Relaxed structures from a DFT study of P on Se's site in free-standing monolayer 1T-PtSe2

They can include metastable forms and reference structures, such as a clean host or a free molecule. Learned potentials proposed many of the starting structures, and made any amorphous part.

A slab (PPt25Se49, charge +2, net moment 1 μB), relaxed in r2SCAN+rVV10:
75
Lattice="18.4222 0 0 -9.2111 15.9541 0 0 0 19" pbc="T T F"
Se 1.884 1.046 8.136
Se 16.54 1.049 8.137
Se -0.002 4.298 8.141
Se 3.741 4.286 8.135
Se 14.68 4.289 8.142
Se 9.214 13.769 8.129
Se 5.541 1.054 8.187
Se 9.213 1.051 8.198
Se 12.884 1.059 8.191
Se 7.375 4.247 8.169
Se 11.048 4.25 8.174
Se 9.213 7.447 8.153
Se -1.842 7.457 8.195
Se 1.839 7.459 8.191
Se 5.526 7.455 8.169
Se 12.897 7.455 8.175
Se -3.67 10.643 8.2
Se 0 10.64 8.212
Se 3.671 10.644 8.2
Se 7.361 10.637 8.165
Se 11.065 10.639 8.167
Se -5.507 13.826 8.185
Se -1.832 13.822 8.207
Se 1.836 13.825 8.209
Se 5.51 13.828 8.186
Pt 1.858 3.199 9.49
Pt 5.541 3.19 9.502
Pt 9.213 3.184 9.51
Pt 12.884 3.194 9.51
Pt 16.567 3.199 9.495
Pt 0.001 6.392 9.52
Pt 3.699 6.388 9.5
Pt 7.377 6.379 9.487
Pt 11.05 6.382 9.494
Pt 14.727 6.389 9.51
Pt -5.523 9.574 9.51
Pt -1.841 9.572 9.537
Pt 1.845 9.573 9.536
Pt 5.53 9.572 9.506
Pt 9.216 9.569 9.482
Pt -7.361 12.755 9.494
Pt -3.676 12.761 9.53
Pt 0.004 12.758 9.544
Pt 3.683 12.762 9.533
Pt 7.369 12.753 9.492
Pt -5.511 15.948 9.513
Pt -1.835 15.947 9.53
Pt 5.516 15.95 9.516
Pt 9.213 15.942 9.483
Pt 1.841 15.95 9.533
P 0.004 2.125 10.221
Se 3.69 2.137 10.826
Se 7.369 2.128 10.843
Se 11.058 2.13 10.848
Se 14.739 2.137 10.832
Se -1.851 5.311 10.834
Se 1.861 5.311 10.828
Se 5.542 5.317 10.825
Se 9.214 5.316 10.825
Se 12.887 5.319 10.836
Se 3.699 8.496 10.845
Se 7.384 8.5 10.818
Se 11.05 8.503 10.823
Se -5.533 11.698 10.841
Se 5.545 11.696 10.84
Se 9.216 11.688 10.817
Se -7.377 14.881 10.82
Se 7.385 14.88 10.82
Se -3.69 8.499 10.85
Se 0.004 8.494 10.862
Se -1.842 11.692 10.87
Se 1.853 11.692 10.871
Se -3.688 14.891 10.854
Se 0.005 14.888 10.867
Se 3.698 14.892 10.858

A slab (PPt25Se49, charge +1), relaxed in r2SCAN+rVV10:
75
Lattice="18.4222 0 0 -9.2111 15.9541 0 0 0 19" pbc="T T F"
Se 1.88 1.042 8.141
Se 16.545 1.041 8.14
Se 0.002 4.296 8.14
Se 3.738 4.284 8.138
Se 14.687 4.284 8.138
Se 9.213 13.766 8.138
Se 5.537 1.054 8.19
Se 9.213 1.052 8.202
Se 12.888 1.054 8.19
Se 7.375 4.248 8.178
Se 11.05 4.248 8.179
Se 9.213 7.445 8.167
Se -1.837 7.457 8.19
Se 1.84 7.457 8.19
Se 5.526 7.452 8.179
Se 12.9 7.452 8.179
Se -3.674 10.641 8.202
Se 0.002 10.642 8.211
Se 3.677 10.641 8.203
Se 7.363 10.634 8.179
Se 11.063 10.635 8.179
Se -5.513 13.823 8.19
Se -1.835 13.823 8.211
Se 1.839 13.823 8.211
Se 5.516 13.823 8.19
Pt 1.854 3.196 9.49
Pt 5.537 3.193 9.501
Pt 9.213 3.189 9.511
Pt 12.888 3.193 9.502
Pt 16.572 3.196 9.489
Pt -3.689 6.388 9.502
Pt 0.002 6.393 9.514
Pt 3.693 6.388 9.501
Pt 7.373 6.382 9.494
Pt 11.053 6.382 9.494
Pt -5.524 9.573 9.512
Pt -1.841 9.574 9.53
Pt 1.844 9.574 9.53
Pt 5.527 9.573 9.512
Pt 9.213 9.569 9.495
Pt -7.365 12.754 9.502
Pt -3.681 12.762 9.53
Pt 0.002 12.763 9.541
Pt 3.684 12.762 9.531
Pt 7.368 12.754 9.502
Pt -5.515 15.948 9.514
Pt 5.518 15.947 9.514
Pt 9.212 15.943 9.489
Pt -1.839 15.952 9.53
Pt 1.842 15.952 9.53
P 0.002 2.127 10.23
Se 3.687 2.139 10.824
Se 7.365 2.135 10.841
Se 11.06 2.135 10.841
Se 14.739 2.139 10.824
Se -1.851 5.312 10.824
Se 1.855 5.313 10.824
Se 5.535 5.321 10.824
Se 9.213 5.323 10.823
Se 12.891 5.321 10.824
Se -3.687 8.499 10.841
Se 3.691 8.499 10.841
Se 7.376 8.505 10.824
Se 11.05 8.505 10.824
Se -5.535 11.7 10.842
Se 5.539 11.7 10.842
Se 9.213 11.691 10.825
Se -7.378 14.884 10.825
Se 7.38 14.884 10.824
Se 0.001 8.498 10.852
Se -1.845 11.696 10.862
Se 1.848 11.696 10.862
Se -3.691 14.895 10.852
Se 0.001 14.896 10.862
Se 3.694 14.895 10.852

A slab (PPt25Se49, net moment 1 μB), relaxed in r2SCAN+rVV10:
75
Lattice="18.4222 0 0 -9.2111 15.9541 0 0 0 19" pbc="T T F"
Se 3.744 4.289 8.146
Se 14.676 4.29 8.146
Se 9.211 13.759 8.146
Se 1.858 1.055 8.154
Se 5.533 1.064 8.191
Se 9.21 1.064 8.204
Se 12.887 1.065 8.19
Se 16.565 1.055 8.152
Se -0.001 4.271 8.154
Se 7.376 4.254 8.202
Se 11.044 4.255 8.202
Se 9.21 7.446 8.203
Se -1.848 7.452 8.19
Se 1.845 7.452 8.19
Se 5.529 7.453 8.202
Se 12.891 7.454 8.203
Se -3.686 10.637 8.205
Se -0.001 10.638 8.198
Se 3.684 10.637 8.204
Se 7.364 10.63 8.203
Se 11.057 10.631 8.204
Se -5.524 13.821 8.192
Se -1.842 13.826 8.199
Se 1.84 13.826 8.198
Se 5.522 13.82 8.19
Pt -0.001 0.013 9.488
Pt 3.686 -0.001 9.506
Pt 7.368 0 9.524
Pt 11.053 0 9.523
Pt 14.734 -0.001 9.504
Pt -1.834 3.185 9.487
Pt 1.832 3.185 9.488
Pt 5.529 3.192 9.515
Pt 9.21 3.19 9.529
Pt 12.891 3.192 9.515
Pt -3.688 6.385 9.516
Pt -0.001 6.385 9.504
Pt 3.686 6.385 9.515
Pt 7.369 6.383 9.524
Pt 11.052 6.383 9.525
Pt -5.527 9.574 9.531
Pt -1.843 9.573 9.523
Pt 1.841 9.573 9.523
Pt 5.525 9.574 9.53
Pt 9.21 9.573 9.526
Pt -7.369 12.761 9.517
Pt -3.685 12.764 9.524
Pt -0.001 12.764 9.525
Pt 3.683 12.764 9.524
Pt 7.367 12.761 9.515
P -0.001 2.129 10.442
Se 3.672 2.132 10.822
Se 14.749 2.131 10.82
Se -1.84 5.305 10.82
Se 1.838 5.306 10.82
Se 5.523 5.317 10.841
Se 12.897 5.317 10.842
Se -0.001 8.501 10.841
Se 1.841 11.7 10.85
Se 9.21 11.704 10.843
Se -7.379 14.9 10.822
Se -3.692 14.895 10.843
Se 0 14.891 10.85
Se 3.691 14.896 10.841
Se 7.377 14.9 10.821
Se 7.363 2.124 10.852
Se 11.058 2.124 10.852
Se 9.21 5.318 10.851
Se -3.679 8.507 10.853
Se 3.678 8.506 10.852
Se 7.368 8.509 10.852
Se 11.052 8.509 10.852
Se -5.527 11.707 10.854
Se -1.843 11.7 10.85
Se 5.526 11.707 10.853

A slab (PPt25Se49, charge +1), relaxed in HSE06:
75
Lattice="18.4601 0 0 -9.23 15.9869 0 0 0 19" pbc="T T F"
Se 16.579 1.044 8.15
Se 0 4.305 8.149
Se 1.883 1.044 8.151
Se 5.55 1.056 8.217
Se 9.23 1.055 8.234
Se 12.91 1.057 8.215
Se 3.75 4.297 8.163
Se 7.392 4.258 8.209
Se 11.067 4.259 8.208
Se 14.71 4.297 8.163
Se -1.844 7.475 8.216
Se 1.844 7.475 8.217
Se 5.537 7.47 8.209
Se 9.23 7.461 8.198
Se 12.922 7.471 8.209
Se -3.683 10.664 8.235
Se 0 10.665 8.242
Se 3.682 10.663 8.235
Se 7.376 10.654 8.209
Se 11.084 10.654 8.21
Se -5.524 13.849 8.217
Se 5.524 13.849 8.216
Se 9.23 13.79 8.164
Se -1.84 13.851 8.242
Se 1.839 13.851 8.242
Pt 7.386 -0.001 9.54
Pt 11.074 -0.001 9.539
Pt 1.864 3.207 9.465
Pt 5.55 3.201 9.506
Pt 9.23 3.197 9.521
Pt 12.909 3.201 9.505
Pt 16.596 3.207 9.464
Pt 0 6.404 9.512
Pt 3.701 6.404 9.507
Pt 7.387 6.397 9.504
Pt 11.073 6.397 9.504
Pt 14.759 6.404 9.506
Pt -5.537 9.593 9.523
Pt -1.846 9.594 9.54
Pt 1.845 9.594 9.54
Pt 5.537 9.593 9.522
Pt 9.23 9.589 9.505
Pt -3.69 12.789 9.54
Pt 3.69 12.789 9.539
Pt 7.381 12.778 9.506
Pt 11.079 12.777 9.507
Pt -5.529 15.982 9.514
Pt 5.53 15.982 9.512
Pt 9.231 15.968 9.467
Pt 0 12.789 9.552
P 0 2.133 10.165
Se 3.687 2.148 10.797
Se 7.379 2.14 10.829
Se 11.082 2.139 10.829
Se 14.773 2.148 10.795
Se -1.858 5.315 10.796
Se 1.858 5.316 10.796
Se 5.544 5.333 10.809
Se 9.23 5.335 10.811
Se 12.915 5.332 10.808
Se -3.696 8.518 10.83
Se 0 8.51 10.835
Se 3.696 8.518 10.83
Se 7.389 8.523 10.812
Se 11.071 8.523 10.812
Se -5.548 11.725 10.83
Se 5.548 11.725 10.83
Se 9.23 11.717 10.809
Se -7.4 14.917 10.798
Se -3.705 14.929 10.836
Se 0.001 14.927 10.85
Se 3.706 14.93 10.834
Se 7.4 14.917 10.797
Se -1.851 11.721 10.851
Se 1.851 11.721 10.85

A slab (PPt25Se49, charge -1), relaxed in r2SCAN+rVV10:
75
Lattice="18.4222 0 0 -9.2111 15.9541 0 0 0 19" pbc="T T F"
Se 1.838 1.066 8.138
Se 16.58 1.066 8.138
Se -0.002 4.253 8.138
Se 3.775 4.309 8.125
Se 14.644 4.309 8.126
Se 9.209 13.723 8.126
Se 5.534 1.075 8.18
Se 9.21 1.076 8.203
Se 12.885 1.075 8.181
Se 7.382 4.26 8.22
Se 11.037 4.26 8.221
Se -1.857 7.449 8.181
Se 1.854 7.449 8.18
Se 9.21 7.447 8.231
Se 5.536 7.457 8.22
Se 12.883 7.457 8.221
Se -3.696 10.631 8.203
Se -0.002 10.635 8.181
Se 3.693 10.632 8.203
Se 7.364 10.623 8.221
Se 11.055 10.622 8.221
Se -5.533 13.815 8.18
Se -1.845 13.829 8.18
Se 1.842 13.829 8.181
Se 5.529 13.815 8.181
Pt -0.002 0.043 9.457
Pt 3.677 0.005 9.48
Pt 7.365 0.001 9.511
Pt 11.054 0.001 9.512
Pt 14.742 0.005 9.481
Pt -1.809 3.172 9.456
Pt 1.805 3.172 9.456
Pt 5.523 3.192 9.517
Pt 9.21 3.191 9.546
Pt 12.896 3.192 9.518
Pt -3.685 6.381 9.518
Pt -0.002 6.376 9.481
Pt 3.682 6.381 9.517
Pt 7.367 6.382 9.548
Pt 11.053 6.382 9.549
Pt -5.527 9.574 9.546
Pt -1.843 9.571 9.512
Pt 1.84 9.571 9.512
Pt 5.524 9.574 9.546
Pt 9.209 9.575 9.549
Pt -7.371 12.766 9.518
Pt -3.688 12.766 9.511
Pt -0.002 12.764 9.505
Pt 3.684 12.767 9.512
Pt 7.368 12.766 9.518
P -0.002 2.129 10.613
Se 3.648 2.13 10.795
Se 14.771 2.13 10.796
Se -1.828 5.288 10.796
Se 1.825 5.288 10.795
Se 5.51 5.311 10.849
Se 12.909 5.311 10.85
Se -0.002 8.497 10.824
Se -1.839 11.703 10.833
Se 1.836 11.703 10.834
Se 9.209 11.718 10.849
Se -7.389 14.921 10.796
Se -3.697 14.898 10.823
Se -0.002 14.886 10.834
Se 3.694 14.898 10.824
Se 7.386 14.921 10.796
Se 7.358 2.111 10.86
Se 11.061 2.111 10.861
Se 9.209 5.313 10.875
Se -3.667 8.51 10.86
Se 3.663 8.51 10.86
Se 7.362 8.513 10.875
Se 11.057 8.513 10.875
Se -5.518 11.718 10.86
Se 5.515 11.717 10.861

A slab (PPt25Se49, charge -2, net moment 1 μB), relaxed in r2SCAN+rVV10:
75
Lattice="18.4222 0 0 -9.2111 15.9541 0 0 0 19" pbc="T T F"
Se 1.836 1.067 8.115
Se 16.584 1.067 8.116
Se -0.001 4.251 8.116
Se 3.774 4.31 8.112
Se 14.647 4.308 8.11
Se 9.209 13.721 8.113
Se 5.533 1.08 8.157
Se 9.211 1.059 8.173
Se 12.889 1.079 8.158
Se 7.384 4.262 8.22
Se 11.036 4.263 8.218
Se -1.86 7.443 8.158
Se 1.859 7.444 8.161
Se 9.21 7.445 8.239
Se 5.541 7.458 8.224
Se 12.879 7.457 8.219
Se -3.683 10.636 8.174
Se -0.003 10.639 8.159
Se 3.684 10.635 8.178
Se 7.364 10.619 8.226
Se 11.056 10.62 8.223
Se -5.538 13.814 8.158
Se -1.838 13.828 8.161
Se 1.836 13.83 8.16
Se 5.536 13.813 8.161
Pt -0.001 0.042 9.438
Pt -1.807 3.171 9.437
Pt 1.806 3.171 9.437
Pt 3.677 0.005 9.458
Pt 7.367 0.011 9.491
Pt 11.054 0.009 9.492
Pt 14.744 0.005 9.459
Pt 5.524 3.19 9.506
Pt 9.21 3.186 9.541
Pt 12.896 3.191 9.504
Pt -3.684 6.382 9.505
Pt -0.001 6.375 9.459
Pt 3.682 6.382 9.509
Pt 11.053 6.38 9.55
Pt -5.52 9.578 9.542
Pt -1.849 9.568 9.492
Pt 1.848 9.568 9.494
Pt 5.516 9.579 9.546
Pt -7.369 12.766 9.508
Pt -3.696 12.758 9.492
Pt 0 12.763 9.485
Pt 3.693 12.76 9.494
Pt 7.367 12.766 9.51
Pt 7.369 6.379 9.552
Pt 9.212 9.574 9.552
P -0.001 2.129 10.595
Se 3.645 2.126 10.778
Se 14.775 2.127 10.777
Se -1.823 5.287 10.778
Se 1.821 5.286 10.779
Se 5.508 5.309 10.847
Se 12.914 5.308 10.844
Se -0.002 8.496 10.799
Se -1.841 11.701 10.807
Se 1.84 11.701 10.809
Se 9.21 11.719 10.848
Se -7.387 14.926 10.779
Se -3.697 14.899 10.795
Se 0 14.889 10.807
Se 3.695 14.9 10.798
Se 7.386 14.926 10.78
Se 7.352 2.114 10.854
Se 11.068 2.111 10.852
Se 9.212 5.338 10.89
Se -3.663 8.504 10.854
Se 3.664 8.503 10.86
Se 7.379 8.503 10.884
Se 11.04 8.501 10.886
Se -5.526 11.719 10.859
Se 5.525 11.719 10.863

A slab (PPt25Se49, charge +1), relaxed in HSE06:
75
Lattice="18.4601 0 0 -9.23 15.9869 0 0 0 19" pbc="T T F"
Se 1.881 1.045 8.155
Se 16.579 1.046 8.156
Se 5.549 1.057 8.213
Se 9.23 1.055 8.229
Se 12.911 1.057 8.213
Se -0.001 4.303 8.156
Se 3.746 4.294 8.163
Se 7.392 4.259 8.204
Se 11.068 4.259 8.204
Se 14.714 4.294 8.163
Se -1.844 7.475 8.214
Se 1.844 7.475 8.214
Se 5.537 7.47 8.205
Se 9.23 7.461 8.194
Se 12.922 7.47 8.204
Se -3.683 10.663 8.23
Se 0 10.665 8.237
Se 3.683 10.663 8.23
Se 7.376 10.654 8.205
Se 11.084 10.654 8.205
Se 9.23 13.793 8.163
Se -5.525 13.85 8.214
Se -1.84 13.852 8.237
Se 1.84 13.852 8.237
Se 5.525 13.85 8.214
Pt 7.386 -0.002 9.534
Pt 11.074 -0.001 9.534
Pt 1.864 3.208 9.472
Pt 5.551 3.201 9.503
Pt 9.23 3.197 9.516
Pt 12.909 3.201 9.503
Pt 16.596 3.208 9.473
Pt 0 6.406 9.512
Pt 3.701 6.404 9.503
Pt 7.387 6.397 9.499
Pt 11.072 6.397 9.499
Pt 14.758 6.404 9.503
Pt -5.538 9.593 9.517
Pt -1.846 9.595 9.535
Pt 1.846 9.595 9.535
Pt 5.538 9.593 9.517
Pt 9.23 9.588 9.5
Pt -3.689 12.788 9.535
Pt 0 12.79 9.547
Pt 3.69 12.788 9.535
Pt 7.381 12.777 9.503
Pt 11.079 12.777 9.503
Pt -5.528 15.981 9.512
Pt 5.528 15.981 9.512
Pt 9.23 15.966 9.472
P 0 2.131 10.175
Se 3.691 2.147 10.796
Se 7.38 2.139 10.824
Se 11.08 2.139 10.824
Se 14.768 2.147 10.797
Se -1.859 5.321 10.797
Se 1.859 5.32 10.796
Se 5.545 5.333 10.805
Se 9.23 5.335 10.807
Se 12.915 5.333 10.805
Se -3.697 8.519 10.825
Se 0 8.513 10.832
Se 3.696 8.519 10.825
Se 7.389 8.523 10.808
Se 11.071 8.523 10.807
Se -5.547 11.724 10.825
Se -1.851 11.721 10.845
Se 1.851 11.721 10.845
Se 5.547 11.724 10.825
Se 9.23 11.716 10.805
Se -7.398 14.915 10.797
Se -3.703 14.928 10.832
Se 0 14.927 10.844
Se 3.703 14.928 10.831
Se 7.398 14.915 10.796

A slab (PPt25Se49, net moment 1 μB), relaxed in HSE06:
75
Lattice="18.4601 0 0 -9.23 15.9869 0 0 0 19" pbc="T T F"
Se 1.861 1.057 8.163
Se 5.549 1.067 8.21
Se 9.23 1.068 8.229
Se 12.911 1.067 8.209
Se 16.599 1.057 8.163
Se 0 4.28 8.164
Se 3.756 4.3 8.166
Se 7.395 4.265 8.228
Se 11.065 4.265 8.228
Se 14.704 4.3 8.166
Se -1.853 7.469 8.209
Se 1.852 7.469 8.209
Se 5.545 7.469 8.228
Se 9.23 7.461 8.231
Se 12.915 7.469 8.228
Se 7.38 10.648 8.228
Se 11.08 10.648 8.228
Se -3.693 10.657 8.229
Se 0 10.66 8.221
Se 3.693 10.657 8.229
Se -5.534 13.845 8.21
Se 5.534 13.845 8.209
Se 9.23 13.781 8.166
Se -1.844 13.854 8.221
Se 1.844 13.854 8.221
Pt 0 0.004 9.466
Pt 3.694 -0.001 9.497
Pt 7.384 0 9.524
Pt 11.076 0 9.524
Pt 14.766 -0.001 9.497
Pt -1.843 3.196 9.466
Pt 1.843 3.195 9.466
Pt 5.544 3.199 9.514
Pt 9.23 3.197 9.535
Pt 12.916 3.199 9.514
Pt 0 6.397 9.497
Pt 3.696 6.399 9.514
Pt 7.385 6.396 9.531
Pt 11.074 6.396 9.531
Pt 14.764 6.399 9.514
Pt -5.538 9.593 9.535
Pt -1.846 9.592 9.524
Pt 1.846 9.592 9.524
Pt 5.537 9.593 9.535
Pt 9.23 9.591 9.531
Pt -3.692 12.79 9.524
Pt 0 12.79 9.527
Pt 3.692 12.79 9.524
Pt 7.383 12.784 9.514
Pt 11.077 12.784 9.514
P 0 2.131 10.396
Se 3.677 2.137 10.789
Se 7.378 2.127 10.833
Se 11.082 2.127 10.833
Se 14.782 2.137 10.789
Se -1.843 5.314 10.789
Se 1.843 5.314 10.789
Se 5.533 5.326 10.821
Se 9.23 5.328 10.836
Se 12.927 5.326 10.821
Se -3.685 8.524 10.833
Se 0 8.514 10.817
Se 3.685 8.524 10.833
Se 7.383 8.527 10.837
Se 11.077 8.527 10.837
Se -5.537 11.731 10.833
Se -1.846 11.724 10.829
Se 1.846 11.724 10.829
Se 5.537 11.731 10.833
Se 9.23 11.729 10.821
Se -7.396 14.931 10.789
Se -3.703 14.927 10.818
Se 0 14.921 10.829
Se 3.703 14.927 10.817
Se 7.396 14.931 10.789

A slab (PPt25Se49, net moment 1 μB), relaxed in HSE06:
75
Lattice="18.4601 0 0 -9.23 15.9869 0 0 0 19" pbc="T T F"
Se 1.862 1.056 8.164
Se 5.548 1.067 8.212
Se 9.23 1.067 8.23
Se 12.912 1.067 8.212
Se 16.598 1.057 8.165
Se 0 4.281 8.164
Se 3.757 4.301 8.168
Se 7.394 4.264 8.229
Se 11.066 4.264 8.229
Se 14.703 4.301 8.168
Se -1.852 7.469 8.212
Se 1.852 7.469 8.212
Se 5.544 7.469 8.229
Se 9.23 7.461 8.23
Se 12.916 7.469 8.229
Se 7.38 10.649 8.229
Se 11.081 10.649 8.229
Se -3.693 10.657 8.23
Se 0 10.66 8.222
Se 3.693 10.657 8.23
Se -5.534 13.846 8.212
Se 5.534 13.846 8.212
Se 9.23 13.78 8.168
Se -1.844 13.854 8.222
Se 1.844 13.854 8.222
Pt 0 0.003 9.466
Pt 3.694 -0.001 9.5
Pt 7.384 -0.001 9.526
Pt 11.076 -0.001 9.526
Pt 14.766 -0.001 9.5
Pt -1.843 3.196 9.466
Pt 1.843 3.195 9.465
Pt 5.544 3.199 9.516
Pt 9.23 3.197 9.536
Pt 12.916 3.199 9.516
Pt 0 6.397 9.5
Pt 3.696 6.399 9.516
Pt 7.385 6.396 9.531
Pt 11.075 6.396 9.531
Pt 14.764 6.399 9.516
Pt -5.537 9.593 9.536
Pt -1.845 9.592 9.526
Pt 1.845 9.592 9.526
Pt 5.537 9.593 9.536
Pt 9.23 9.591 9.531
Pt -7.383 12.784 9.516
Pt -3.691 12.79 9.526
Pt 0 12.79 9.527
Pt 3.692 12.79 9.526
Pt 7.383 12.784 9.516
P 0 2.131 10.395
Se 3.676 2.138 10.791
Se 7.379 2.126 10.835
Se 11.082 2.126 10.835
Se 14.783 2.138 10.791
Se -1.844 5.313 10.791
Se 1.844 5.312 10.791
Se 5.534 5.327 10.822
Se 9.23 5.329 10.836
Se 12.926 5.327 10.822
Se -3.685 8.524 10.835
Se 0 8.514 10.82
Se 3.685 8.524 10.835
Se 7.384 8.527 10.836
Se 11.076 8.527 10.836
Se -5.536 11.731 10.835
Se -1.845 11.724 10.83
Se 1.845 11.724 10.83
Se 5.536 11.731 10.835
Se 9.23 11.728 10.822
Se -7.397 14.931 10.791
Se -3.702 14.927 10.82
Se 0 14.92 10.83
Se 3.702 14.927 10.82
Se 7.397 14.931 10.791

A slab (PPt25Se49, charge -1), relaxed in HSE06:
75
Lattice="18.4601 0 0 -9.23 15.9869 0 0 0 19" pbc="T T F"
Se 3.787 4.318 8.149
Se 14.673 4.318 8.147
Se 9.23 13.746 8.148
Se 1.843 1.068 8.162
Se 5.547 1.077 8.202
Se 9.23 1.078 8.222
Se 12.913 1.077 8.2
Se 16.618 1.068 8.162
Se 0 4.259 8.162
Se 7.398 4.269 8.242
Se 11.061 4.269 8.241
Se -1.86 7.463 8.2
Se 1.86 7.463 8.201
Se 5.55 7.471 8.243
Se 12.91 7.471 8.241
Se 7.381 10.642 8.242
Se 11.079 10.643 8.242
Se -3.703 10.652 8.222
Se 0 10.655 8.198
Se 3.703 10.652 8.222
Se -5.543 13.842 8.201
Se 5.543 13.842 8.201
Se -1.848 13.857 8.198
Se 1.848 13.856 8.198
Se 9.23 7.461 8.253
Pt 0 0.035 9.45
Pt -1.816 3.18 9.449
Pt 1.816 3.18 9.45
Pt 3.685 0.004 9.48
Pt 7.381 0 9.509
Pt 11.079 0 9.508
Pt 14.775 0.004 9.478
Pt 5.537 3.198 9.518
Pt 9.23 3.196 9.544
Pt 12.923 3.198 9.516
Pt -3.692 6.394 9.516
Pt 0 6.387 9.479
Pt 3.692 6.394 9.518
Pt 7.383 6.394 9.549
Pt 11.076 6.395 9.548
Pt -5.537 9.593 9.545
Pt -1.845 9.59 9.509
Pt 1.845 9.59 9.509
Pt 5.537 9.593 9.545
Pt 9.23 9.593 9.549
Pt -7.385 12.79 9.518
Pt -3.694 12.792 9.509
Pt 0 12.79 9.5
Pt 3.693 12.792 9.509
Pt 7.385 12.79 9.517
P 0 2.132 10.588
Se 3.658 2.133 10.774
Se 7.377 2.113 10.838
Se 11.084 2.113 10.837
Se 14.802 2.133 10.772
Se -1.831 5.299 10.773
Se 1.83 5.299 10.774
Se 5.524 5.321 10.827
Se 12.936 5.321 10.826
Se -3.672 8.529 10.837
Se 0 8.514 10.799
Se 3.672 8.529 10.838
Se -5.526 11.74 10.838
Se -1.841 11.727 10.808
Se 1.841 11.727 10.808
Se 5.526 11.74 10.838
Se 9.23 11.74 10.827
Se -7.402 14.95 10.774
Se -3.703 14.928 10.799
Se 0 14.915 10.807
Se 3.703 14.928 10.798
Se 7.402 14.95 10.773
Se 9.23 5.323 10.852
Se 7.379 8.529 10.853
Se 11.081 8.529 10.852

A slab (PPt25Se49, charge +1), relaxed in rev-vdW-DF2:
75
Lattice="18.5935 0 0 -9.2967 16.1024 0 0 0 19" pbc="T T F"
Se 1.897 1.052 8.135
Se 16.696 1.051 8.134
Se 0.001 4.338 8.134
Se 3.771 4.324 8.136
Se 14.822 4.324 8.136
Se 9.297 13.894 8.137
Se 5.587 1.064 8.188
Se 9.297 1.062 8.202
Se 13.006 1.064 8.189
Se 7.442 4.288 8.178
Se 11.151 4.288 8.178
Se -1.856 7.527 8.189
Se 1.856 7.527 8.189
Se 5.575 7.522 8.179
Se 9.297 7.515 8.168
Se 13.018 7.522 8.179
Se -3.71 10.74 8.203
Se 0 10.741 8.212
Se 3.709 10.741 8.203
Se 7.43 10.734 8.179
Se 11.163 10.734 8.179
Se -5.566 13.952 8.189
Se -1.854 13.952 8.211
Se 1.854 13.952 8.212
Se 5.565 13.952 8.189
Pt 7.439 -0.001 9.532
Pt 11.154 -0.001 9.532
Pt 1.867 3.225 9.486
Pt 5.586 3.223 9.502
Pt 9.297 3.219 9.513
Pt 13.008 3.223 9.502
Pt 16.727 3.224 9.485
Pt 3.725 6.447 9.502
Pt 7.439 6.442 9.495
Pt 11.154 6.442 9.495
Pt 14.869 6.447 9.502
Pt 0 6.452 9.513
Pt -5.577 9.662 9.514
Pt -1.859 9.663 9.532
Pt 1.859 9.663 9.532
Pt 5.577 9.662 9.514
Pt 9.297 9.659 9.496
Pt -3.717 12.881 9.532
Pt 0 12.882 9.544
Pt 3.717 12.881 9.533
Pt 7.435 12.874 9.503
Pt 11.158 12.874 9.503
Pt -5.568 16.097 9.513
Pt 5.568 16.097 9.513
Pt 9.297 16.094 9.485
P 0 2.147 10.24
Se 3.718 2.159 10.824
Se 7.431 2.156 10.843
Se 11.163 2.156 10.844
Se 14.876 2.159 10.823
Se -1.869 5.36 10.823
Se 1.869 5.361 10.824
Se 5.584 5.371 10.826
Se 9.297 5.373 10.826
Se 13.01 5.371 10.826
Se -3.723 8.578 10.844
Se 3.723 8.578 10.844
Se 7.443 8.585 10.827
Se 11.151 8.585 10.827
Se -5.589 11.81 10.844
Se 5.589 11.81 10.845
Se 9.297 11.802 10.827
Se -7.448 15.025 10.824
Se 7.448 15.024 10.824
Se 0 8.577 10.854
Se -1.865 11.805 10.865
Se 1.864 11.805 10.866
Se -3.728 15.034 10.855
Se 0 15.035 10.865
Se 3.728 15.035 10.855

A slab (PPt25Se49, net moment 1 μB), relaxed in rev-vdW-DF2:
75
Lattice="18.5935 0 0 -9.2967 16.1024 0 0 0 19" pbc="T T F"
Se 16.72 1.064 8.149
Se 0 4.31 8.15
Se 3.782 4.33 8.144
Se 14.811 4.331 8.143
Se 9.297 13.883 8.144
Se 1.875 1.064 8.151
Se 5.586 1.073 8.19
Se 9.297 1.074 8.204
Se 13.007 1.074 8.188
Se 7.446 4.294 8.202
Se 11.148 4.294 8.202
Se -1.865 7.521 8.189
Se 1.864 7.521 8.189
Se 5.582 7.522 8.203
Se 9.297 7.515 8.204
Se 13.011 7.522 8.203
Se -3.72 10.735 8.205
Se 0 10.737 8.198
Se 3.719 10.735 8.205
Se 7.434 10.728 8.203
Se 11.16 10.729 8.204
Se -5.575 13.948 8.191
Se 5.574 13.947 8.188
Se -1.858 13.954 8.198
Se 1.858 13.954 8.198
Pt 0 0.014 9.484
Pt 3.721 -0.001 9.505
Pt 7.437 -0.001 9.525
Pt 11.156 -0.001 9.524
Pt -1.848 3.213 9.483
Pt 1.848 3.213 9.483
Pt 5.581 3.221 9.516
Pt 9.297 3.219 9.531
Pt 13.012 3.221 9.515
Pt -3.721 6.443 9.516
Pt 0 6.444 9.503
Pt 3.721 6.443 9.515
Pt 7.438 6.442 9.526
Pt 11.155 6.442 9.527
Pt -5.577 9.662 9.533
Pt -1.859 9.661 9.524
Pt 1.859 9.661 9.524
Pt 5.577 9.662 9.532
Pt 9.297 9.661 9.527
Pt -7.437 12.879 9.517
Pt -3.719 12.882 9.525
Pt 0 12.882 9.526
Pt 3.719 12.882 9.525
Pt 7.437 12.879 9.516
Pt 5.575 16.101 9.503
P -0.001 2.148 10.447
Se 3.705 2.152 10.82
Se 14.888 2.151 10.819
Se -1.856 5.352 10.819
Se 1.856 5.353 10.819
Se 5.575 5.365 10.843
Se 13.019 5.365 10.844
Se 0 8.578 10.843
Se 9.296 11.813 10.844
Se -7.448 15.039 10.821
Se -3.726 15.033 10.845
Se 3.727 15.034 10.843
Se 7.448 15.039 10.819
Se 7.431 2.143 10.855
Se 11.162 2.143 10.855
Se 9.297 5.367 10.855
Se -3.712 8.584 10.856
Se 3.712 8.584 10.855
Se 7.437 8.588 10.855
Se 11.156 8.588 10.856
Se -5.578 11.816 10.857
Se -1.859 11.808 10.852
Se 1.859 11.808 10.852
Se 5.579 11.816 10.855
Se 0 15.029 10.852
